Relaxed crystal structures

CsSbO2 (C2/c), relaxed in HSE06+D3:
{"group": "C2/c", "cell": {"a": 8.031, "b": 9.529, "c": 5.538, "beta": 121.65}, "sites": [["Cs", "4e", 0, 0.6464, 0.25], ["Sb", "4e", 0, 0.084, 0.25], ["O", "8f", 0.1706, 0.9562, 0.2001]]}

HgAsO3 (P-31m), relaxed in HSE06+D3:
{"group": "P-31m", "cell": {"a": 4.817, "c": 7.633}, "sites": [["Hg", "2e", 0, 0, 0.1666], ["As", "2d", "1/3", "2/3", 0.5], ["O", "6k", 0.3777, 0, 0.3668]]}

Sb2O3 (Pnma), relaxed in HSE06+D3:
{"group": "Pnma", "cell": {"a": 14.519, "b": 4.131, "c": 5.538}, "sites": [["Sb", "4c", 0.0968, 0.25, 0.207], ["Sb", "4c", 0.3433, 0.25, 0.2571], ["O", "4c", 0.1424, 0.25, 0.8701], ["O", "4c", 0.2159, 0.25, 0.3683], ["O", "4c", 0.3934, 0.25, 0.5973]]}

Sb2O3 (P21/m), relaxed in HSE06+D3:
{"group": "P2_1/m", "cell": {"a": 8.611, "b": 4.095, "c": 5.639, "beta": 125.93}, "sites": [["Sb", "2e", 0.091, 0.25, 0.8772], ["Sb", "2e", 0.5849, 0.25, 0.2898], ["O", "2e", 0.9487, 0.25, 0.057], ["O", "2e", 0.3453, 0.25, 0.2555], ["O", "2e", 0.4726, 0.25, 0.8606]]}

SbO2 (C2/c), relaxed in HSE06+D3:
{"group": "C2/c", "cell": {"a": 11.987, "b": 4.811, "c": 5.336, "beta": 104.82}, "sites": [["Sb", "4c", 0.25, 0.25, 0], ["Sb", "4e", 0, 0.2824, 0.25], ["O", "8f", 0.1913, 0.0559, 0.6707], ["O", "8f", 0.0937, 0.4127, 0.9666]]}

Sb2O3 (Cmc21), relaxed in HSE06+D3:
{"group": "Cmc2_1", "cell": {"a": 4.131, "b": 14.398, "c": 5.578}, "sites": [["Sb", "4a", 0, 0.096, 0.207], ["Sb", "4a", 0, 0.3434, 0.2639], ["O", "4a", 0, 0.1474, 0.8782], ["O", "4a", 0, 0.2148, 0.3722], ["O", "4a", 0, 0.3945, 0.5996]]}

NaSbO2 (P21/m), relaxed in HSE06+D3:
{"group": "P2_1/m", "cell": {"a": 5.148, "b": 4.338, "c": 7.488, "beta": 135.96}, "sites": [["Na", "2e", 1.2639, 0.25, 0.7478], ["Sb", "2e", 0.2225, 0.25, 0.2443], ["O", "2e", 0.871, 0.25, 0.8632], ["O", "2e", -0.1345, 0.25, 0.2532]]}

CsSbO2 (P21/m), relaxed in HSE06+D3:
{"group": "P2_1/m", "cell": {"a": 6.954, "b": 4.297, "c": 6.094, "beta": 84.74}, "sites": [["Cs", "2e", 0.5862, 0.25, 0.7412], ["Sb", "2e", 0.9538, 0.25, 0.2109], ["O", "2e", 0.0218, 0.25, 0.8845], ["O", "2e", 0.6829, 0.25, 0.2307]]}

RbSbO2 (P21/m), relaxed in HSE06+D3:
{"group": "P2_1/m", "cell": {"a": 6.52, "b": 4.313, "c": 5.719, "beta": 87.96}, "sites": [["Rb", "2e", 0.5691, 0.25, 0.7462], ["Sb", "2e", 0.9651, 0.25, 0.2237], ["O", "2e", 0.0152, 0.25, 0.8763], ["O", "2e", 0.6777, 0.25, 0.2459]]}
